Relaxed structures from a DFT study of ClF3 adsorbed on fluorinated monoclinic HfO2(-111), with 18.3 F per nm²

They can include metastable forms and reference structures, such as a clean host or a free molecule. Learned potentials proposed many of the starting structures, and made any amorphous part.

A slab (ClF51Hf36O48), relaxed in r2SCAN+rVV10 with the first 48 atoms held:
136
Lattice="11.8704 0 0 -4.9449 11.0328 0 0 0 32" pbc="T T F"
F 9.338 1.95 5.002
F 3.736 5.632 5
F -1.868 9.308 5
F 0.893 5.012 5.549
F 6.496 1.331 5.55
F 7.156 8.689 5.55
F 2.478 2.905 5.79
F 8.741 6.584 5.793
F 3.136 10.257 5.793
F -0.059 2.375 5.91
F 6.208 6.051 5.912
F 0.603 9.726 5.913
F 7.902 3.656 6.112
F 2.297 7.333 6.113
F -3.308 11.009 6.113
F 10.588 0.273 6.436
F 4.982 3.952 6.436
F -0.624 7.63 6.437
O 4.238 0.622 6.831
Hf 9.644 2.478 6.787
O -1.368 4.301 6.831
Hf 4.039 6.155 6.787
O 4.898 7.978 6.832
Hf -1.566 9.832 6.787
Hf 6.326 0.195 7.047
Hf 0.721 3.875 7.045
Hf 6.986 7.552 7.046
Hf 3.796 2.488 7.232
Hf -1.809 6.166 7.234
Hf 4.457 9.844 7.234
F 8.348 0.873 7.5
F 2.743 4.551 7.499
F -2.862 8.229 7.502
Hf 0.484 0.349 7.714
Hf 6.749 4.027 7.713
Hf 1.143 7.705 7.713
F 1.806 2.053 7.871
O 5.873 2.157 7.941
F 8.072 5.729 7.873
O 0.267 5.835 7.941
F 2.467 9.407 7.875
O 6.533 9.512 7.942
O -0.677 2.062 8.205
O 5.588 5.74 8.205
O -0.017 9.419 8.206
O 8.494 3.226 8.455
O 2.889 6.904 8.455
O -2.716 10.583 8.455
O 3.814 2.908 9.173
O -1.794 6.595 9.166
O 4.472 10.269 9.187
O 6.616 0.21 9.514
O 0.998 3.877 9.474
O 7.255 7.563 9.487
O 0.21 0.253 9.822
O 6.482 3.925 9.816
O 0.871 7.609 9.814
Hf 5.496 1.981 10.113
Hf -0.098 5.645 10.083
Hf 6.15 9.34 10.128
O -1.403 4.101 10.245
O 4.206 0.425 10.265
Hf -0.287 2.318 10.292
Hf 5.971 5.991 10.277
O 4.868 7.771 10.291
Hf 0.377 9.681 10.301
O 9.632 1.689 10.542
Hf 8.536 3.476 10.5
O 4.023 5.36 10.504
Hf 2.916 7.134 10.5
O -1.566 9.043 10.545
Hf -2.678 10.825 10.515
Hf 2.758 3.803 10.725
Hf -2.86 7.488 10.705
Hf 8.379 0.115 10.757
O 1.77 1.851 10.981
O 8.012 5.534 10.988
O 2.432 9.193 10.993
O 1.629 5.569 11.324
O -3.953 9.262 11.335
O 7.252 1.909 11.374
O -1.178 6.524 11.626
O 4.457 2.886 11.657
O 5.084 10.196 11.701
O -0.243 2.626 12.33
O 5.971 6.183 12.347
O 0.44 10 12.347
O 2.618 0.038 12.626
O 8.887 3.742 12.597
O 3.256 7.303 12.587
O -3.23 7.285 12.834
F 0.157 0.089 12.933
O 2.364 3.638 12.864
F 0.802 7.438 12.909
O 3.041 10.955 12.924
Hf 1.477 1.779 13.061
Hf 7.743 5.444 13.082
Hf 2.144 9.106 13.062
F 6.428 3.701 13.172
F -0.111 4.925 13.321
F 6.243 8.525 13.318
F 5.475 1.33 13.427
Hf 7.625 1.906 13.627
Hf -1.173 6.959 13.563
Hf 4.383 3.299 13.667
Hf 1.92 5.625 13.726
Hf -3.608 9.262 13.728
Hf 5.173 10.646 13.727
O 9.67 1.516 13.804
O -1.51 8.849 13.854
Hf -1.399 3.346 14.042
O 3.982 5.204 13.971
Hf 4.857 6.982 13.965
Hf -0.721 10.701 14.069
F 3.988 9 14.167
F 3.175 1.795 14.387
F -2.363 5.49 14.376
F 0.314 2.111 14.679
F 6.608 5.919 14.696
F 1.053 9.523 14.696
F 8.382 3.351 14.903
F 2.684 7.114 14.916
F 0.164 6.583 15.007
F 6.709 10.114 14.982
F -2.749 10.654 14.967
F 7.183 1.036 15.236
F 1.761 4.475 15.231
F 8.244 8.053 15.214
F 5.307 3.13 15.334
F 4.456 10.788 15.697
F -1.059 3.834 15.833
F 5.161 7.609 15.831
F 4.549 0.134 15.866
Cl 4.235 9.267 17.049
F 3.576 10.405 17.962
F 4.016 8.114 18.175

A slab (ClF51Hf36O48), relaxed in r2SCAN+rVV10 with the first 48 atoms held:
136
Lattice="11.8704 0 0 -4.9449 11.0328 0 0 0 32" pbc="T T F"
F 9.338 1.95 5.002
F 3.736 5.632 5
F -1.868 9.308 5
F 0.893 5.012 5.549
F 6.496 1.331 5.55
F 7.156 8.689 5.55
F 2.478 2.905 5.79
F 8.741 6.584 5.793
F 3.136 10.257 5.793
F -0.059 2.375 5.91
F 6.208 6.051 5.912
F 0.603 9.726 5.913
F 7.902 3.656 6.112
F 2.297 7.333 6.113
F -3.308 11.009 6.113
F 10.588 0.273 6.436
F 4.982 3.952 6.436
F -0.624 7.63 6.437
O 4.238 0.622 6.831
Hf 9.644 2.478 6.787
O -1.368 4.301 6.831
Hf 4.039 6.155 6.787
O 4.898 7.978 6.832
Hf -1.566 9.832 6.787
Hf 6.326 0.195 7.047
Hf 0.721 3.875 7.045
Hf 6.986 7.552 7.046
Hf 3.796 2.488 7.232
Hf -1.809 6.166 7.234
Hf 4.457 9.844 7.234
F 8.348 0.873 7.5
F 2.743 4.551 7.499
F -2.862 8.229 7.502
Hf 0.484 0.349 7.714
Hf 6.749 4.027 7.713
Hf 1.143 7.705 7.713
F 1.806 2.053 7.871
O 5.873 2.157 7.941
F 8.072 5.729 7.873
O 0.267 5.835 7.941
F 2.467 9.407 7.875
O 6.533 9.512 7.942
O -0.677 2.062 8.205
O 5.588 5.74 8.205
O -0.017 9.419 8.206
O 8.494 3.226 8.455
O 2.889 6.904 8.455
O -2.716 10.583 8.455
O 3.807 2.907 9.19
O -1.79 6.58 9.175
O 4.476 10.282 9.164
O 6.598 0.214 9.494
O 1.017 3.882 9.524
O 7.262 7.563 9.48
O 0.215 0.257 9.82
O 6.473 3.933 9.82
O 0.876 7.595 9.817
Hf 5.498 1.985 10.126
Hf -0.111 5.655 10.118
Hf 6.152 9.333 10.098
O 4.854 7.776 10.231
O 4.213 0.418 10.287
Hf -0.277 2.322 10.318
O -1.395 4.101 10.267
Hf 5.976 6 10.295
Hf 0.368 9.668 10.275
O 9.648 1.694 10.549
Hf 8.533 3.477 10.513
O 4.026 5.356 10.55
Hf 2.935 7.145 10.489
O -1.588 9.04 10.495
Hf -2.682 10.823 10.497
Hf 8.366 0.135 10.711
Hf -2.843 7.479 10.715
Hf 2.773 3.767 10.769
O 1.775 1.828 11.029
O 8.026 5.538 10.973
O 2.419 9.203 10.961
O 7.263 1.92 11.342
O -3.979 9.255 11.338
O 1.646 5.57 11.39
O 5.071 10.183 11.638
O 4.424 2.831 11.706
O -1.138 6.57 11.66
O 6.041 6.376 12.329
O 0.363 9.827 12.33
O -0.205 2.643 12.361
O 8.884 3.759 12.607
O 3.243 7.38 12.598
O -2.344 10.973 12.585
O 3.003 10.966 12.823
F 6.412 3.798 12.921
O -3.224 7.323 12.855
F 0.081 0.066 12.97
O 2.377 3.577 12.966
Hf 2.131 9.118 13.043
Hf 1.472 1.702 13.126
Hf 7.739 5.478 13.06
F 0.825 7.372 13.218
F 5.58 1.166 13.306
F -0.116 5.027 13.443
F 6.144 8.684 13.426
Hf 2.056 5.59 13.566
Hf -3.646 9.329 13.615
Hf 5.02 10.666 13.624
Hf 7.594 1.932 13.706
Hf 4.508 3.287 13.722
O 4.087 5.202 13.729
Hf -1.218 7.002 13.68
O 9.668 1.552 13.772
Hf -1.395 3.376 14.05
O -1.635 8.909 13.99
Hf -0.713 10.672 14
Hf 4.87 7.043 14.061
F 3.337 1.654 14.229
F -2.433 5.499 14.382
F 3.849 9.12 14.357
F 0.363 2.231 14.721
F 6.578 5.811 14.678
F 1.05 9.617 14.675
F -3.178 10.939 14.803
F 8.439 3.337 14.941
F 2.805 6.954 14.923
F 6.041 2.752 14.967
F 7.646 0.707 15.186
F 7.954 8.303 15.196
F 6.064 10.471 15.225
F 1.544 4.754 15.258
F -0.353 6.827 15.373
F 3.847 3.558 15.712
F 4.337 0.029 15.85
F -1.083 3.848 15.858
F 5.178 7.473 15.868
Cl 2.245 3.306 16.881
F 3.129 2.293 17.749
F 0.923 3.145 17.806

A slab (ClF51Hf36O48), relaxed in r2SCAN+rVV10 with the first 48 atoms held:
136
Lattice="11.8704 0 0 -4.9449 11.0328 0 0 0 32" pbc="T T F"
F 9.338 1.95 5.002
F 3.736 5.632 5
F -1.868 9.308 5
F 0.893 5.012 5.549
F 6.496 1.331 5.55
F 7.156 8.689 5.55
F 2.478 2.905 5.79
F 8.741 6.584 5.793
F 3.136 10.257 5.793
F -0.059 2.375 5.91
F 6.208 6.051 5.912
F 0.603 9.726 5.913
F 7.902 3.656 6.112
F 2.297 7.333 6.113
F -3.308 11.009 6.113
F 10.588 0.273 6.436
F 4.982 3.952 6.436
F -0.624 7.63 6.437
O 4.238 0.622 6.831
Hf 9.644 2.478 6.787
O -1.368 4.301 6.831
Hf 4.039 6.155 6.787
O 4.898 7.978 6.832
Hf -1.566 9.832 6.787
Hf 6.326 0.195 7.047
Hf 0.721 3.875 7.045
Hf 6.986 7.552 7.046
Hf 3.796 2.488 7.232
Hf -1.809 6.166 7.234
Hf 4.457 9.844 7.234
F 8.348 0.873 7.5
F 2.743 4.551 7.499
F -2.862 8.229 7.502
Hf 0.484 0.349 7.714
Hf 6.749 4.027 7.713
Hf 1.143 7.705 7.713
F 1.806 2.053 7.871
O 5.873 2.157 7.941
F 8.072 5.729 7.873
O 0.267 5.835 7.941
F 2.467 9.407 7.875
O 6.533 9.512 7.942
O -0.677 2.062 8.205
O 5.588 5.74 8.205
O -0.017 9.419 8.206
O 8.494 3.226 8.455
O 2.889 6.904 8.455
O -2.716 10.583 8.455
O 3.814 2.909 9.171
O -1.792 6.599 9.165
O 4.472 10.266 9.191
O 6.618 0.209 9.517
O 0.998 3.88 9.476
O 7.258 7.564 9.494
O 0.208 0.252 9.822
O 6.482 3.923 9.816
O 0.874 7.614 9.817
Hf 5.486 1.978 10.108
Hf -0.097 5.651 10.084
Hf 6.153 9.341 10.138
O -1.402 4.101 10.242
O 4.205 0.421 10.259
Hf -0.287 2.316 10.291
Hf 5.975 5.991 10.286
O 4.872 7.773 10.286
Hf 0.382 9.68 10.313
O 9.629 1.686 10.544
Hf 8.541 3.479 10.48
O 4.025 5.362 10.512
Hf 2.921 7.144 10.508
Hf -2.678 10.823 10.515
O -1.563 9.042 10.554
Hf 2.758 3.807 10.723
Hf -2.858 7.487 10.709
Hf 8.383 0.097 10.76
O 1.766 1.853 10.973
O 8.03 5.524 10.983
O 2.434 9.197 11.012
O 1.629 5.577 11.328
O -3.95 9.265 11.344
O 7.25 1.904 11.369
O -1.182 6.517 11.625
O 4.448 2.872 11.656
O 5.085 10.197 11.717
O -0.244 2.631 12.327
O 5.994 6.188 12.344
O 0.453 10.016 12.355
O 2.623 0.053 12.618
O 8.865 3.69 12.589
O 3.259 7.321 12.581
O -3.232 7.282 12.841
F 0.154 0.105 12.939
O 2.364 3.643 12.854
F 0.78 7.453 12.907
O 3.04 10.968 12.948
Hf 1.485 1.786 13.053
F 6.403 3.716 13.119
Hf 7.743 5.438 13.081
Hf 2.155 9.093 13.103
F -0.106 4.933 13.325
F 6.249 8.537 13.335
F 5.513 1.353 13.452
Hf 7.641 1.952 13.521
Hf -1.187 6.979 13.565
Hf 4.379 3.328 13.666
Hf 1.921 5.651 13.695
Hf -3.609 9.273 13.739
O 9.662 1.541 13.819
O -1.514 8.872 13.84
Hf 5.174 10.655 13.756
Hf -1.388 3.36 14.029
O 3.959 5.228 13.97
Hf 4.872 7.001 14.009
Hf -0.715 10.718 14.06
F 4 9.024 14.206
F 3.186 1.81 14.374
F -2.337 5.45 14.352
F 0.33 2.151 14.673
F 6.64 5.899 14.69
F 1.04 9.56 14.707
F 2.561 7.204 14.847
F 8.282 3.399 14.86
F 0.083 6.602 15.033
F 6.723 10.134 14.99
F -2.741 10.674 14.963
F 1.721 4.518 15.212
F -3.6 8.056 15.216
F 7.19 1.126 15.263
F 5.303 3.173 15.333
F 4.491 10.824 15.73
F 5.075 7.438 15.836
F 4.565 0.189 15.85
F -1.205 3.658 15.889
Cl 8.598 1.202 16.93
F 7.826 2.341 17.791
F 9.809 1.028 17.975

A slab (ClF51Hf36O48), relaxed in r2SCAN+rVV10 with the first 48 atoms held:
136
Lattice="11.8704 0 0 -4.9449 11.0328 0 0 0 32" pbc="T T F"
F 9.338 1.95 5.002
F 3.736 5.632 5
F -1.868 9.308 5
F 0.893 5.012 5.549
F 6.496 1.331 5.55
F 7.156 8.689 5.55
F 2.478 2.905 5.79
F 8.741 6.584 5.793
F 3.136 10.257 5.793
F -0.059 2.375 5.91
F 6.208 6.051 5.912
F 0.603 9.726 5.913
F 7.902 3.656 6.112
F 2.297 7.333 6.113
F -3.308 11.009 6.113
F 10.588 0.273 6.436
F 4.982 3.952 6.436
F -0.624 7.63 6.437
O 4.238 0.622 6.831
Hf 9.644 2.478 6.787
O -1.368 4.301 6.831
Hf 4.039 6.155 6.787
O 4.898 7.978 6.832
Hf -1.566 9.832 6.787
Hf 6.326 0.195 7.047
Hf 0.721 3.875 7.045
Hf 6.986 7.552 7.046
Hf 3.796 2.488 7.232
Hf -1.809 6.166 7.234
Hf 4.457 9.844 7.234
F 8.348 0.873 7.5
F 2.743 4.551 7.499
F -2.862 8.229 7.502
Hf 0.484 0.349 7.714
Hf 6.749 4.027 7.713
Hf 1.143 7.705 7.713
F 1.806 2.053 7.871
O 5.873 2.157 7.941
F 8.072 5.729 7.873
O 0.267 5.835 7.941
F 2.467 9.407 7.875
O 6.533 9.512 7.942
O -0.677 2.062 8.205
O 5.588 5.74 8.205
O -0.017 9.419 8.206
O 8.494 3.226 8.455
O 2.889 6.904 8.455
O -2.716 10.583 8.455
O 3.811 2.913 9.17
O -1.794 6.59 9.173
O 4.472 10.269 9.172
O 6.602 0.201 9.477
O 0.999 3.884 9.482
O 7.259 7.555 9.481
O 0.21 0.25 9.816
O 6.476 3.93 9.816
O 0.873 7.604 9.817
Hf 5.506 1.97 10.085
Hf -0.105 5.651 10.091
Hf 6.164 9.327 10.09
O 4.211 0.418 10.266
Hf -0.292 2.312 10.296
O -1.394 4.097 10.267
Hf 5.973 5.988 10.303
O 4.869 7.775 10.274
Hf 0.367 9.666 10.296
O 9.634 1.685 10.536
Hf 8.529 3.471 10.515
O 4.024 5.361 10.536
Hf 2.928 7.149 10.512
O -1.579 9.037 10.533
Hf -2.681 10.822 10.513
Hf 8.346 0.134 10.714
Hf 2.74 3.803 10.715
Hf -2.869 7.486 10.72
O 1.761 1.849 10.984
O 8.027 5.528 10.99
O 2.423 9.207 10.986
O 7.246 1.905 11.325
O 1.641 5.58 11.343
O -3.968 9.256 11.331
O 4.433 2.857 11.635
O -1.173 6.541 11.641
O 5.09 10.218 11.64
O -0.262 2.555 12.35
O 0.394 9.909 12.349
O 6.007 6.239 12.355
O 2.646 0.04 12.602
O 8.918 3.728 12.608
O 3.291 7.392 12.62
F 0.168 0.05 12.938
O 2.364 3.613 12.855
F 6.44 3.728 12.934
O -3.239 7.299 12.86
F 0.83 7.413 12.933
O 3.029 10.982 12.853
Hf 1.489 1.752 13.082
Hf 7.755 5.438 13.089
Hf 2.15 9.123 13.078
F 5.508 1.209 13.306
F -0.101 4.9 13.32
F 6.149 8.57 13.318
Hf 4.454 3.276 13.567
Hf -1.158 6.962 13.581
Hf 5.105 10.635 13.578
Hf 1.94 5.599 13.704
Hf 7.527 1.899 13.77
Hf -3.692 9.253 13.771
O 4.007 5.147 13.899
O 9.619 1.474 13.967
Hf -1.404 3.303 14.035
O -1.6 8.83 13.97
Hf -0.751 10.656 14.034
Hf 4.86 6.971 14.07
F 3.261 1.808 14.352
F -2.354 5.506 14.381
F 3.897 9.185 14.375
F 0.349 2.133 14.691
F 6.593 5.792 14.697
F 1 9.477 14.687
F 8.327 3.384 14.913
F 2.759 7.019 14.932
F -2.887 10.739 14.91
F 5.798 2.845 15.002
F 0.178 6.566 15.011
F 6.444 10.219 15.011
F 1.75 4.467 15.238
F 7.376 0.745 15.258
F 8.027 8.101 15.259
F 4.536 0.174 15.807
F -1.082 3.834 15.817
F 5.232 7.588 15.808
F 4.468 4.942 16.748
Cl 3.454 3.536 16.951
F 2.54 2.111 17.159
F 4.642 2.866 17.798

A slab (ClF51Hf36O48), relaxed in r2SCAN+rVV10 with the first 48 atoms held:
136
Lattice="11.8704 0 0 -4.9449 11.0328 0 0 0 32" pbc="T T F"
F 9.338 1.95 5.002
F 3.736 5.632 5
F -1.868 9.308 5
F 0.893 5.012 5.549
F 6.496 1.331 5.55
F 7.156 8.689 5.55
F 2.478 2.905 5.79
F 8.741 6.584 5.793
F 3.136 10.257 5.793
F -0.059 2.375 5.91
F 6.208 6.051 5.912
F 0.603 9.726 5.913
F 7.902 3.656 6.112
F 2.297 7.333 6.113
F -3.308 11.009 6.113
F 10.588 0.273 6.436
F 4.982 3.952 6.436
F -0.624 7.63 6.437
O 4.238 0.622 6.831
Hf 9.644 2.478 6.787
O -1.368 4.301 6.831
Hf 4.039 6.155 6.787
O 4.898 7.978 6.832
Hf -1.566 9.832 6.787
Hf 6.326 0.195 7.047
Hf 0.721 3.875 7.045
Hf 6.986 7.552 7.046
Hf 3.796 2.488 7.232
Hf -1.809 6.166 7.234
Hf 4.457 9.844 7.234
F 8.348 0.873 7.5
F 2.743 4.551 7.499
F -2.862 8.229 7.502
Hf 0.484 0.349 7.714
Hf 6.749 4.027 7.713
Hf 1.143 7.705 7.713
F 1.806 2.053 7.871
O 5.873 2.157 7.941
F 8.072 5.729 7.873
O 0.267 5.835 7.941
F 2.467 9.407 7.875
O 6.533 9.512 7.942
O -0.677 2.062 8.205
O 5.588 5.74 8.205
O -0.017 9.419 8.206
O 8.494 3.226 8.455
O 2.889 6.904 8.455
O -2.716 10.583 8.455
O 3.812 2.91 9.172
O -1.794 6.59 9.17
O 4.471 10.267 9.172
O 6.604 0.206 9.489
O 0.996 3.877 9.481
O 7.26 7.559 9.474
O 0.211 0.253 9.817
O 6.479 3.924 9.819
O 0.865 7.601 9.813
Hf 5.504 1.974 10.09
Hf -0.102 5.649 10.09
Hf 6.163 9.324 10.084
O 4.212 0.42 10.273
Hf -0.3 2.312 10.31
O -1.395 4.095 10.261
Hf 5.972 5.989 10.295
O 4.868 7.771 10.261
Hf 0.367 9.664 10.298
O 9.629 1.682 10.527
Hf 8.539 3.475 10.523
O 4.026 5.357 10.533
Hf 2.922 7.144 10.509
O -1.581 9.039 10.528
Hf -2.681 10.823 10.508
Hf 8.345 0.121 10.719
Hf 2.738 3.811 10.715
Hf -2.867 7.488 10.709
O 1.764 1.851 10.987
O 8.022 5.535 10.978
O 2.414 9.193 10.979
O 1.635 5.575 11.331
O -3.97 9.264 11.328
O 7.253 1.905 11.351
O 4.435 2.864 11.641
O -1.183 6.532 11.638
O 5.088 10.196 11.636
O 6 6.242 12.347
O -0.256 2.573 12.372
O 0.382 9.891 12.352
O 2.642 0.032 12.606
O 8.946 3.771 12.625
O 3.306 7.386 12.6
O -3.24 7.318 12.841
O 2.987 10.932 12.837
O 2.373 3.627 12.86
F 6.448 3.74 12.934
F 0.819 7.39 12.918
F 0.163 0.065 12.952
Hf 1.496 1.765 13.066
Hf 7.765 5.455 13.076
Hf 2.135 9.087 13.085
F 5.501 1.209 13.313
F 6.161 8.579 13.328
F -0.135 4.889 13.354
Hf 4.456 3.289 13.577
Hf -1.171 6.949 13.579
Hf 5.082 10.625 13.565
O 9.585 1.483 13.663
Hf 7.537 1.898 13.687
Hf -3.684 9.271 13.742
Hf 1.908 5.578 13.759
O 4.007 5.155 13.967
Hf 4.854 6.978 14.03
O -1.601 8.826 13.976
Hf -0.749 10.651 14.033
Hf -1.409 3.247 14.146
F 3.261 1.823 14.364
F -2.415 5.562 14.416
F 3.899 9.162 14.374
F 0.427 2.236 14.711
F 6.604 5.798 14.686
F 0.996 9.484 14.695
F 8.387 3.338 14.917
F 2.701 7.073 14.896
F -2.901 10.751 14.911
F 5.794 2.87 15.005
F 0.184 6.589 15.01
F 6.402 10.259 15.021
F 7.447 0.764 15.207
F 8 8.138 15.245
F 1.799 4.466 15.286
F 4.511 0.152 15.819
F -0.898 4.229 15.788
F 5.158 7.485 15.825
F 10.206 1.892 15.966
Cl -0.802 2.696 17.477
F 10.862 1.29 18.233
F -0.055 3.381 18.796
